Relaxed point defects in Nb3Ir (Pm-3n)

Each is one defect in a periodic cell, named by the atoms that it adds and removes. Nearby atoms may have rearranged, and its site needn't be the most stable one. Unless it was free, the lattice is the bulk crystal's, which may come from another functional.

One interstitial O atom (Ir16Nb48O), relaxed in r2SCAN with the lattice free:
65
Lattice="10.3317 0 0 0 10.3317 0 0 0 10.3174" pbc="T T T"
Nb 2.585 1.316 0.004
Nb 2.585 9.06 0.004
Nb 5.173 2.611 1.28
Nb 10.329 2.611 1.28
Nb 5.173 7.765 1.28
Nb 10.329 7.765 1.28
Nb 1.191 0.022 2.456
Nb 3.98 0.022 2.456
Ir 2.585 2.701 2.531
Ir 2.585 7.675 2.531
Nb 6.504 0.022 2.579
Nb 8.999 0.022 2.579
Ir 7.751 2.61 2.571
Nb 1.286 5.188 2.554
Nb 3.885 5.188 2.554
Nb 6.463 5.188 2.576
Nb 9.04 5.188 2.576
Ir 7.751 7.766 2.571
O 2.585 0.022 3.86
Nb 0.003 2.604 3.86
Nb 5.168 2.604 3.86
Nb 0.003 7.771 3.86
Nb 5.168 7.771 3.86
Nb 2.585 3.94 5.14
Nb 7.751 3.899 5.143
Ir 5.173 5.188 5.148
Ir 10.329 5.188 5.148
Nb 2.585 6.436 5.14
Nb 7.751 6.477 5.143
Ir 5.265 0.022 5.188
Ir 10.238 0.022 5.188
Nb 7.751 1.322 5.165
Nb 7.751 9.054 5.165
Nb 2.585 1.417 5.263
Nb 2.585 8.959 5.263
Nb 5.174 2.61 6.439
Nb 10.328 2.61 6.439
Nb 5.174 7.766 6.439
Nb 10.328 7.766 6.439
Nb 1.292 0.022 7.715
Nb 3.879 0.022 7.715
Nb 6.46 0.022 7.746
Nb 9.042 0.022 7.746
Ir 7.751 2.61 7.732
Nb 1.29 5.188 7.733
Nb 3.881 5.188 7.733
Nb 6.463 5.188 7.727
Nb 9.039 5.188 7.727
Ir 7.751 7.766 7.732
Ir 2.585 2.624 7.758
Ir 2.585 7.752 7.758
Nb 0.007 2.601 9.018
Nb 5.164 2.601 9.018
Nb 0.007 7.775 9.018
Nb 5.164 7.775 9.018
Ir 5.187 0.022 10.279
Ir 10.316 0.022 10.279
Nb 7.751 1.317 10.304
Nb 2.585 3.897 10.29
Nb 7.751 3.9 10.31
Ir 5.173 5.188 10.304
Ir 10.329 5.188 10.304
Nb 2.585 6.479 10.29
Nb 7.751 6.476 10.31
Nb 7.751 9.059 10.304
